Relaxed structures from a DFT study of the aqueous cleavage of the Si-Ge bond of Si(GeH3)2F-GeH3 (a cluster model of SiGe) by OH⁻; 3 further explicit waters

They can include metastable forms and fragments. Learned potentials proposed many of the starting structures.

The reactants' complex (1 F, 3 Ge, 16 H, 4 O and 1 Si atoms, charge -1, singlet), relaxed in B3LYP-D4 in a continuum of water:
25
pbc="F F F"
F 2.446 -2.532 0.194
Si 1.346 -1.316 -0.202
Ge -0.731 -2.305 0.458
Ge 1.699 -1.073 -2.554
Ge 2.129 0.488 1.164
O -1.656 1.519 1.092
O -0.211 3.713 1.049
O -0.293 0.559 -0.844
O -3.752 0.287 0.077
H -1.299 -1.618 1.718
H -1.796 -2.197 -0.655
H -0.545 -3.805 0.789
H 2.322 0.299 -2.889
H 2.659 -2.166 -3.082
H 0.373 -1.192 -3.335
H 2.26 1.803 0.367
H 1.182 0.749 2.353
H 3.522 0.146 1.743
H -1.414 1.032 1.893
H -0.768 2.867 1.085
H 0.676 3.405 0.811
H -0.84 0.932 -0.048
H -0.955 0.217 -1.462
H -3.4 -0.57 -0.209
H -2.956 0.759 0.487

The products' complex (1 F, 3 Ge, 16 H, 4 O and 1 Si atoms, charge -1, singlet), relaxed in B3LYP-D4 in a continuum of water:
25
pbc="F F F"
F 3.046 1.038 -1.706
Si 1.78 0.471 -0.794
Ge 1.618 2.068 1.005
Ge 2.581 -1.659 -0.006
Ge -1.672 -0.248 2.069
O 0.466 0.356 -1.678
O -3.196 -0.575 -1.478
O -0.773 -1.971 -1.859
O -1.697 1.796 -1.228
H 2.989 2.7 1.348
H 1.1 1.405 2.301
H 0.651 3.23 0.674
H 3.833 -1.517 0.893
H 2.972 -2.593 -1.178
H 1.513 -2.403 0.826
H -2.983 -1.053 2.01
H -1.975 1.241 1.828
H -1.038 -0.414 3.463
H -0.265 -1.107 -1.789
H -2.777 0.308 -1.367
H -0.701 -0.761 1
H -2.421 -1.167 -1.603
H -0.531 -2.461 -1.059
H -1.678 2.027 -0.288
H -0.843 1.286 -1.381

An intermediate (1 F, 3 Ge, 16 H, 4 O and 1 Si atoms, charge -1, singlet), relaxed in B3LYP-D4 in a continuum of water:
25
pbc="F F F"
F -2.123 -0.442 0.027
Si -0.424 -0.799 0.538
Ge 0.287 -0.974 -1.754
Ge 1.945 -1.115 1.375
Ge -1.164 -2.828 1.597
O -0.43 0.7 1.369
O 1.334 2.532 0.337
O -2.592 1.887 -1.395
O -0.032 2.845 -2.023
H 1.472 -0.027 -2.07
H 0.823 -2.405 -2.019
H -0.795 -0.703 -2.831
H 2.95 0.041 1.046
H 2.687 -2.377 0.824
H 2.111 -1.273 2.925
H -2.51 -3.408 1.089
H -0.111 -3.954 1.447
H -1.337 -2.616 3.125
H -1.285 1.158 1.319
H 2.165 2.043 0.238
H 0.727 1.885 0.771
H -2.443 1.049 -0.914
H -1.69 2.216 -1.609
H -0.071 3.794 -2.213
H 0.51 2.77 -1.199

An intermediate (1 F, 3 Ge, 16 H, 4 O and 1 Si atoms, charge -1, singlet), relaxed in B3LYP-D4 in a continuum of water:
25
pbc="F F F"
F 2.639 2.108 -0.183
Si 1.468 0.967 -0.381
Ge 1.076 0.151 1.843
Ge 2.291 -0.483 -2.1
Ge -0.492 -2.951 -0.358
O 0.137 1.73 -0.974
O -2.098 -0.11 -1.285
O -1.362 2.98 0.809
O -2.922 0.779 1.175
H 2.213 -0.784 2.3
H -0.263 -0.599 1.949
H 1.033 1.359 2.807
H 3.339 -1.461 -1.538
H 2.972 0.385 -3.183
H 1.152 -1.281 -2.755
H -0.745 -3.754 1.009
H -0.051 -4.257 -1.182
H 1.007 -2.538 0.025
H -1.334 0.497 -1.35
H -2.678 0.394 0.293
H -1.686 -0.993 -1.078
H -0.848 3.166 1.611
H -0.414 2.263 -0.321
H -2.477 0.207 1.819
H -1.957 2.223 1.05
